Relaxed structures from a DFT study of cyclo[C(CH3)CHC(CH3)OSiO] adsorbed on Rh(111)

They can include metastable forms and reference structures, such as a clean host or a free molecule. Learned potentials proposed many of the starting structures, and made any amorphous part.

A slab (C5H7O2Rh64Si), relaxed in rev-vdW-DF2 with the first 32 atoms held:
79
Lattice="10.7803 0 0 -5.3901 9.336 0 0 0 25" pbc="T T F"
Rh 0 1.556 6
Rh 2.695 1.556 6
Rh 5.39 1.556 6
Rh 8.085 1.556 6
Rh -1.347 3.89 6
Rh 1.347 3.89 6
Rh 4.043 3.89 6
Rh 6.738 3.89 6
Rh -2.695 6.224 6
Rh 0 6.224 6
Rh 2.695 6.224 6
Rh 5.39 6.224 6
Rh -4.043 8.558 6
Rh -1.348 8.558 6
Rh 1.348 8.558 6
Rh 4.043 8.558 6
Rh 1.347 0.778 8.2
Rh 4.043 0.778 8.2
Rh 6.738 0.778 8.2
Rh 9.433 0.778 8.2
Rh 0 3.112 8.2
Rh 2.695 3.112 8.2
Rh 5.39 3.112 8.2
Rh 8.085 3.112 8.2
Rh -1.347 5.446 8.2
Rh 1.347 5.446 8.2
Rh 4.043 5.446 8.2
Rh 6.738 5.446 8.2
Rh -2.695 7.78 8.2
Rh 0 7.78 8.2
Rh 2.695 7.78 8.2
Rh 5.39 7.78 8.2
Rh 6.742 6.99 10.338
Rh -0.01 0.027 10.356
Rh 2.686 0.001 10.367
Rh 8.08 0.005 10.378
Rh -1.343 2.333 10.379
Rh 1.327 2.327 10.376
Rh 4.018 2.321 10.396
Rh 6.732 2.33 10.372
Rh -2.693 4.672 10.369
Rh -0.005 4.674 10.366
Rh 2.688 4.668 10.364
Rh 5.386 4.666 10.36
Rh -1.354 7.016 10.377
Rh 1.341 7.011 10.365
Rh 4.043 7.015 10.367
Rh -0.017 9.334 10.379
Rh 5.417 1.572 12.533
Rh 8.097 1.56 12.541
Rh -1.353 3.898 12.529
Rh 1.339 3.93 12.517
Rh 4.055 3.91 12.525
Rh 6.74 3.895 12.534
Rh -2.703 6.212 12.537
Rh -0.004 6.235 12.536
Rh 2.698 6.235 12.531
Rh 5.382 6.215 12.527
Rh -4.119 8.515 12.478
Rh 1.342 8.562 12.544
Rh 4.032 8.568 12.545
Rh 2.701 1.619 12.562
Rh -1.313 8.553 12.676
Rh 0.025 1.56 12.759
Si -2.835 8.956 14.332
O 2.165 1.288 14.707
C 0.75 1.556 14.793
H 1.112 3.7 14.902
C -0.006 0.453 15.401
C 0.556 2.909 15.444
H -0.507 3.187 15.466
H 9.717 0.645 15.59
O -3.557 8.261 15.701
H 5.082 6.651 15.869
C -4.876 8.609 15.862
H 0.946 2.877 16.478
C 5.104 7.544 16.521
H 4.074 7.871 16.706
H 5.575 7.242 17.469

A slab (C5H7O2Rh64Si), relaxed in rev-vdW-DF2 with the first 32 atoms held:
79
Lattice="10.7803 0 0 -5.3901 9.336 0 0 0 25" pbc="T T F"
Rh 0 1.556 6
Rh 2.695 1.556 6
Rh 5.39 1.556 6
Rh 8.085 1.556 6
Rh -1.347 3.89 6
Rh 1.347 3.89 6
Rh 4.043 3.89 6
Rh 6.738 3.89 6
Rh -2.695 6.224 6
Rh 0 6.224 6
Rh 2.695 6.224 6
Rh 5.39 6.224 6
Rh -4.043 8.558 6
Rh -1.348 8.558 6
Rh 1.348 8.558 6
Rh 4.043 8.558 6
Rh 1.347 0.778 8.2
Rh 4.043 0.778 8.2
Rh 6.738 0.778 8.2
Rh 9.433 0.778 8.2
Rh 0 3.112 8.2
Rh 2.695 3.112 8.2
Rh 5.39 3.112 8.2
Rh 8.085 3.112 8.2
Rh -1.347 5.446 8.2
Rh 1.347 5.446 8.2
Rh 4.043 5.446 8.2
Rh 6.738 5.446 8.2
Rh -2.695 7.78 8.2
Rh 0 7.78 8.2
Rh 2.695 7.78 8.2
Rh 5.39 7.78 8.2
Rh 2.69 0 10.379
Rh 5.384 0.005 10.365
Rh 8.077 0.004 10.373
Rh 10.771 0.012 10.35
Rh 1.347 2.327 10.367
Rh 4.035 2.326 10.373
Rh 6.728 2.334 10.37
Rh 9.428 2.337 10.367
Rh -2.7 4.681 10.372
Rh -0.006 4.674 10.372
Rh 2.69 4.669 10.366
Rh 5.384 4.672 10.369
Rh -4.041 7.007 10.367
Rh -1.355 7.014 10.378
Rh 1.34 7.006 10.368
Rh 4.039 7.006 10.366
Rh -0.031 1.569 12.529
Rh 5.399 1.569 12.534
Rh 8.076 1.565 12.537
Rh -1.356 3.898 12.538
Rh 1.343 3.888 12.535
Rh 4.033 3.892 12.536
Rh 6.732 3.896 12.536
Rh -2.704 6.215 12.541
Rh 0.003 6.213 12.541
Rh 2.69 6.222 12.532
Rh 5.371 6.218 12.537
Rh 1.353 8.562 12.54
Rh 4.027 8.559 12.537
Rh 2.681 1.586 12.573
Rh -4.124 8.549 12.563
Rh -1.28 8.543 12.625
Si -2.716 8.904 14.324
O 2.438 0.893 15.465
H 0.459 2.717 15.613
O -3.067 7.674 15.553
H 5.579 6.046 15.862
C 1.345 0.907 16.203
C -4.142 7.806 16.296
C 0.848 2.261 16.546
C -4.692 9.062 16.572
C 6.034 6.529 16.75
H 1.678 2.901 16.879
H 6.815 5.844 17.11
H 5.172 9.121 17.156
H 0.05 2.238 17.296
H 5.263 6.677 17.514

A slab (C5H7O2Rh64Si), relaxed in rev-vdW-DF2 with the first 32 atoms held:
79
Lattice="10.7803 0 0 -5.3901 9.336 0 0 0 25" pbc="T T F"
Rh 0 1.556 6
Rh 2.695 1.556 6
Rh 5.39 1.556 6
Rh 8.085 1.556 6
Rh -1.347 3.89 6
Rh 1.347 3.89 6
Rh 4.043 3.89 6
Rh 6.738 3.89 6
Rh -2.695 6.224 6
Rh 0 6.224 6
Rh 2.695 6.224 6
Rh 5.39 6.224 6
Rh -4.043 8.558 6
Rh -1.348 8.558 6
Rh 1.348 8.558 6
Rh 4.043 8.558 6
Rh 1.347 0.778 8.2
Rh 4.043 0.778 8.2
Rh 6.738 0.778 8.2
Rh 9.433 0.778 8.2
Rh 0 3.112 8.2
Rh 2.695 3.112 8.2
Rh 5.39 3.112 8.2
Rh 8.085 3.112 8.2
Rh -1.347 5.446 8.2
Rh 1.347 5.446 8.2
Rh 4.043 5.446 8.2
Rh 6.738 5.446 8.2
Rh -2.695 7.78 8.2
Rh 0 7.78 8.2
Rh 2.695 7.78 8.2
Rh 5.39 7.78 8.2
Rh 2.687 0.005 10.367
Rh 5.382 0.004 10.373
Rh 8.078 0.012 10.352
Rh 10.775 0.001 10.38
Rh 1.341 2.327 10.37
Rh 4.033 2.334 10.37
Rh 6.733 2.337 10.368
Rh 9.43 2.328 10.366
Rh -0.005 4.67 10.365
Rh 2.689 4.673 10.368
Rh 5.386 4.681 10.372
Rh 8.079 4.675 10.372
Rh -4.051 7.014 10.377
Rh -1.355 7.007 10.368
Rh 1.344 7.007 10.367
Rh 4.045 7.008 10.367
Rh 2.705 1.571 12.533
Rh 5.38 1.565 12.537
Rh 8.052 1.572 12.53
Rh -1.353 3.892 12.535
Rh 1.34 3.895 12.535
Rh 4.037 3.897 12.535
Rh 6.729 3.899 12.538
Rh -2.693 6.216 12.541
Rh -0.005 6.224 12.533
Rh 2.678 6.222 12.537
Rh 5.381 6.216 12.54
Rh -1.343 8.563 12.541
Rh 1.333 8.561 12.537
Rh -0.013 1.597 12.567
Rh -3.978 8.54 12.63
Rh 3.965 8.553 12.567
Si 5.376 9.012 14.316
O -0.124 1.056 15.415
H 8.872 3.07 15.527
O 4.915 7.867 15.588
H 2.642 6.459 15.973
C 9.583 1.201 16.167
C 3.869 8.125 16.339
C 9.225 2.607 16.471
C 8.833 0.098 16.582
H -0.662 3.172 16.776
C 3.151 6.925 16.839
H 7.936 0.262 17.176
H 8.437 2.685 17.228
H 3.869 6.183 17.217
H 2.407 7.17 17.605

A slab (C5H7O2Rh64Si), relaxed in rev-vdW-DF2 with the first 32 atoms held:
79
Lattice="10.7803 0 0 -5.3901 9.336 0 0 0 25" pbc="T T F"
Rh 0 1.556 6
Rh 2.695 1.556 6
Rh 5.39 1.556 6
Rh 8.085 1.556 6
Rh -1.347 3.89 6
Rh 1.347 3.89 6
Rh 4.043 3.89 6
Rh 6.738 3.89 6
Rh -2.695 6.224 6
Rh 0 6.224 6
Rh 2.695 6.224 6
Rh 5.39 6.224 6
Rh -4.043 8.558 6
Rh -1.348 8.558 6
Rh 1.348 8.558 6
Rh 4.043 8.558 6
Rh 1.347 0.778 8.2
Rh 4.043 0.778 8.2
Rh 6.738 0.778 8.2
Rh 9.433 0.778 8.2
Rh 0 3.112 8.2
Rh 2.695 3.112 8.2
Rh 5.39 3.112 8.2
Rh 8.085 3.112 8.2
Rh -1.347 5.446 8.2
Rh 1.347 5.446 8.2
Rh 4.043 5.446 8.2
Rh 6.738 5.446 8.2
Rh -2.695 7.78 8.2
Rh 0 7.78 8.2
Rh 2.695 7.78 8.2
Rh 5.39 7.78 8.2
Rh 2.69 0.009 10.37
Rh 5.382 0.005 10.373
Rh 8.079 0.001 10.367
Rh 10.773 0.003 10.368
Rh 1.35 2.343 10.37
Rh 4.034 2.338 10.367
Rh 6.73 2.338 10.368
Rh 9.428 2.337 10.365
Rh 0.004 4.673 10.366
Rh 2.692 4.672 10.38
Rh 5.376 4.669 10.377
Rh 8.076 4.67 10.372
Rh -1.353 7.004 10.367
Rh 1.333 7.002 10.352
Rh 4.039 6.997 10.367
Rh 6.724 6.999 10.372
Rh 2.687 1.541 12.533
Rh 5.389 1.549 12.541
Rh -0.008 1.561 12.535
Rh 8.083 1.561 12.533
Rh -1.351 3.894 12.535
Rh 6.746 3.893 12.541
Rh -2.706 6.227 12.538
Rh -0.03 6.245 12.53
Rh 5.393 6.236 12.54
Rh -4.051 8.56 12.535
Rh -1.36 8.562 12.537
Rh 1.338 8.57 12.537
Rh 4.036 8.574 12.537
Rh 4.091 3.843 12.629
Rh 1.307 3.882 12.568
Rh 2.661 6.295 12.566
Si 2.981 4.85 14.317
O 1.731 4.269 15.421
H -0.9 4.83 15.542
O 3.758 5.818 15.584
H 3.868 8.49 15.966
C 1.08 5.134 16.174
C 3.021 6.603 16.336
C -0.319 4.754 16.485
C 1.673 6.33 16.585
H -0.369 3.7 16.793
C 3.715 7.818 16.833
H -0.772 5.403 17.242
H 1.091 7.032 17.18
H 4.715 7.559 17.208
H 3.138 8.346 17.6

A slab (C5H7O2Rh64Si), relaxed in rev-vdW-DF2 with the first 32 atoms held:
79
Lattice="10.7803 0 0 -5.3901 9.336 0 0 0 25" pbc="T T F"
Rh 0 1.556 6
Rh 2.695 1.556 6
Rh 5.39 1.556 6
Rh 8.085 1.556 6
Rh -1.347 3.89 6
Rh 1.347 3.89 6
Rh 4.043 3.89 6
Rh 6.738 3.89 6
Rh -2.695 6.224 6
Rh 0 6.224 6
Rh 2.695 6.224 6
Rh 5.39 6.224 6
Rh -4.043 8.558 6
Rh -1.348 8.558 6
Rh 1.348 8.558 6
Rh 4.043 8.558 6
Rh 1.347 0.778 8.2
Rh 4.043 0.778 8.2
Rh 6.738 0.778 8.2
Rh 9.433 0.778 8.2
Rh 0 3.112 8.2
Rh 2.695 3.112 8.2
Rh 5.39 3.112 8.2
Rh 8.085 3.112 8.2
Rh -1.347 5.446 8.2
Rh 1.347 5.446 8.2
Rh 4.043 5.446 8.2
Rh 6.738 5.446 8.2
Rh -2.695 7.78 8.2
Rh 0 7.78 8.2
Rh 2.695 7.78 8.2
Rh 5.39 7.78 8.2
Rh -1.341 2.331 10.339
Rh 1.349 6.992 10.328
Rh 5.375 0.014 10.367
Rh 8.068 0.008 10.377
Rh 1.353 2.313 10.372
Rh 4.051 2.326 10.386
Rh 6.716 2.322 10.388
Rh -0.006 4.668 10.352
Rh 2.699 4.666 10.359
Rh 5.384 4.678 10.364
Rh 8.079 4.673 10.363
Rh -4.046 7.013 10.368
Rh -1.35 7.026 10.382
Rh 4.037 7.031 10.389
Rh -2.691 9.332 10.381
Rh 5.375 9.33 10.392
Rh 0.006 1.569 12.532
Rh 2.678 1.565 12.531
Rh 8.087 1.639 12.519
Rh -1.354 3.894 12.52
Rh 1.336 3.882 12.528
Rh 4.034 3.911 12.529
Rh 6.738 3.942 12.524
Rh -2.707 6.247 12.532
Rh -0.008 6.17 12.506
Rh 2.694 6.184 12.514
Rh 5.378 6.252 12.54
Rh 1.286 8.472 12.456
Rh -4.047 8.559 12.553
Rh -1.301 8.548 12.724
Rh 4.017 8.573 12.746
Rh 5.388 1.633 12.799
Si 7.786 0.107 14.303
O 0.991 8.34 14.609
C -0.385 8.748 14.675
C 4.838 0.869 14.77
C 5.904 1.79 15.024
H 3.834 1.203 15.053
O 7.183 1.349 15.319
H 6.385 3.872 15.276
H 4.636 3.502 15.378
H -1.016 6.818 15.403
C 5.642 3.137 15.629
C -1.129 7.88 15.662
H -2.199 8.128 15.665
H 5.743 3.062 16.726
H -0.72 8.041 16.677
